Relaxed surfaces of Ga3PSe3 (R3m)

Miller indices refer to the conventional cell with roughly a = 7.7 Å, c = 9.5 Å. A slab's termination, or an adsorbate's site, needn't be the most stable one. Unless it was free, the lattice is the bulk crystal's, which may come from another functional.

A (01-12) slab (12 Ga, 4 P and 12 Se atoms), relaxed in r2SCAN+rVV10 with the first 14 atoms held:
28
Lattice="5.4359 0 0 0 7.6695 0 0 0 27.6199" pbc="T T F"
Se 4.165 1.792 10.823
Se 4.165 5.877 10.823
Ga 0.093 3.835 10.918
Se 1.258 0 12.623
Ga 2.638 2.031 12.73
Ga 2.638 5.639 12.73
P 1.207 3.835 12.945
Se 4.14 2.043 14.675
Se 4.14 5.627 14.675
Ga 0.067 0 14.771
Se 1.232 3.835 16.476
Ga 2.612 1.804 16.583
Ga 2.612 5.866 16.583
P 1.181 0 16.797
Se 4.107 1.983 6.905
Se 4.107 5.687 6.905
Ga 5.182 0 7.571
Ga 2.678 1.857 8.788
Se 1.236 3.835 8.752
Ga 2.678 5.812 8.788
P 1.344 0 9.183
Se 4.123 1.761 18.565
Ga 0.008 3.835 18.604
Se 4.123 5.909 18.565
Ga 2.25 1.954 20.034
Ga 2.25 5.716 20.034
P 1.096 3.835 20.705
Se 1.476 0 21.064

A (11-20) slab (24 Ga, 8 P and 24 Se atoms), relaxed in r2SCAN+rVV10:
56
Lattice="5.4359 0 0 0.102 15.4108 0 0 0 29.279" pbc="T T F"
Se 4.212 9.518 6.899
P 4.337 13.759 6.859
Ga 5.007 11.694 7.32
Se 1.624 3.803 8.296
Ga 2.864 13.495 8.526
Se 1.207 0.076 8.636
Se 1.317 7.651 8.686
Ga 2.928 9.632 8.879
Se 1.413 11.557 8.982
Ga 2.495 5.684 9.294
Ga 2.591 1.914 9.354
Ga 5.333 0.034 10.738
Se 4.186 13.386 10.739
P 4.316 2.135 10.828
Se 4.299 5.611 10.824
Ga 5.409 7.85 10.766
P 4.263 9.827 10.778
Ga 2.861 1.885 12.633
Se 1.357 3.847 12.593
Ga 2.862 9.621 12.59
Se 1.36 11.562 12.587
Se 1.299 0.006 12.799
Se 1.358 7.681 12.804
Ga 2.915 13.47 12.794
Ga 2.873 5.747 12.893
Se 4.264 9.499 14.616
Ga 5.454 11.65 14.625
P 4.353 13.685 14.609
Se 4.213 1.793 14.663
Ga 5.403 3.945 14.654
P 4.302 5.98 14.67
Ga 2.924 13.453 16.386
Ga 2.864 5.765 16.485
Se 1.35 7.711 16.48
Se 1.409 15.386 16.475
Ga 2.912 9.591 16.646
Ga 2.811 1.915 16.689
Se 1.309 3.857 16.692
Se 1.408 11.552 16.686
Ga 5.358 0.144 18.513
P 4.212 2.122 18.501
Se 4.135 5.681 18.54
Ga 5.384 7.739 18.541
P 4.367 9.84 18.451
Se 4.35 13.316 18.455
Ga 2.642 9.62 19.925
Ga 2.546 13.39 19.985
Se 1.362 3.851 20.297
Ga 2.877 1.927 20.4
Se 1.258 7.782 20.643
Se 1.368 15.356 20.593
Ga 2.813 5.789 20.753
Se 1.675 11.508 20.983
Ga 4.956 3.988 21.959
Se 4.161 1.813 22.38
P 4.286 6.053 22.42

A (02-21) slab (12 Ga, 4 P and 12 Se atoms), relaxed in r2SCAN+rVV10 with the first 8 atoms held:
28
Lattice="7.6695 0 0 -3.8347 6.6836 0 0 0 26.2883" pbc="T T F"
Se 0 4.494 12.168
Se 1.792 1.08 12.373
Se 5.877 1.08 12.373
P 3.835 4.721 12.402
Ga 2.031 3.428 13.051
Ga 5.639 3.428 13.051
Ga 3.835 0.021 13.237
Se 0 0.052 15.302
Ga 0 0.094 8.099
P 0 2.258 8.922
Se 3.835 2.26 8.948
Se -1.912 5.58 8.999
Se 1.912 5.58 8.999
Ga 1.854 1.232 9.988
Ga 5.816 1.232 9.988
Ga 3.835 4.433 10.142
P 3.835 0.255 15.508
Se 2.058 3.318 15.478
Se 5.612 3.318 15.478
Ga -1.799 5.664 16.245
Ga 1.799 5.664 16.245
Ga 0 2.281 16.336
P 0 2.466 18.649
Se -1.902 5.476 18.601
Se 1.902 5.476 18.601
Ga 1.909 1.114 18.78
Ga 5.761 1.114 18.78
Se 3.835 2.407 19.166

A (10-14) slab (15 Ga, 5 P and 15 Se atoms), relaxed in r2SCAN+rVV10 with the first 14 atoms held:
35
Lattice="7.6695 0 0 0 9.4006 0 0 0 24.2641" pbc="T T F"
Ga 0 6.389 10.363
Se 3.835 8.454 10.385
P 0 8.688 10.611
Se 2.043 5.53 11.426
Se 5.627 5.53 11.426
Ga 2.031 3.075 11.543
Ga 5.639 3.075 11.543
Ga 3.835 0.132 12.591
Se 0 2.197 12.612
P 3.835 2.431 12.838
Se 1.792 8.673 13.654
Se 5.877 8.673 13.654
Ga 1.804 6.218 13.771
Ga 5.866 6.218 13.771
Se 1.945 8.7 6.945
Se 5.725 8.7 6.945
P 3.835 5.104 7.078
Ga 2.023 6.481 7.454
Ga 5.646 6.481 7.454
Se 0 5.274 8.098
Ga 3.835 3.296 8.477
Se 1.766 2.387 9.115
Se 5.903 2.387 9.115
Ga 1.819 9.277 9.277
Ga 5.85 9.277 9.277
Ga 0 3.307 15.003
Se 3.835 5.652 14.977
P 0 5.636 15.06
Ga 3.835 8.108 15.231
Se 2.083 2.71 15.92
Se 5.586 2.71 15.92
Ga 1.891 0.624 16.851
Ga 5.779 0.624 16.851
P 3.835 8.828 17.398
Se 0 8.806 17.479
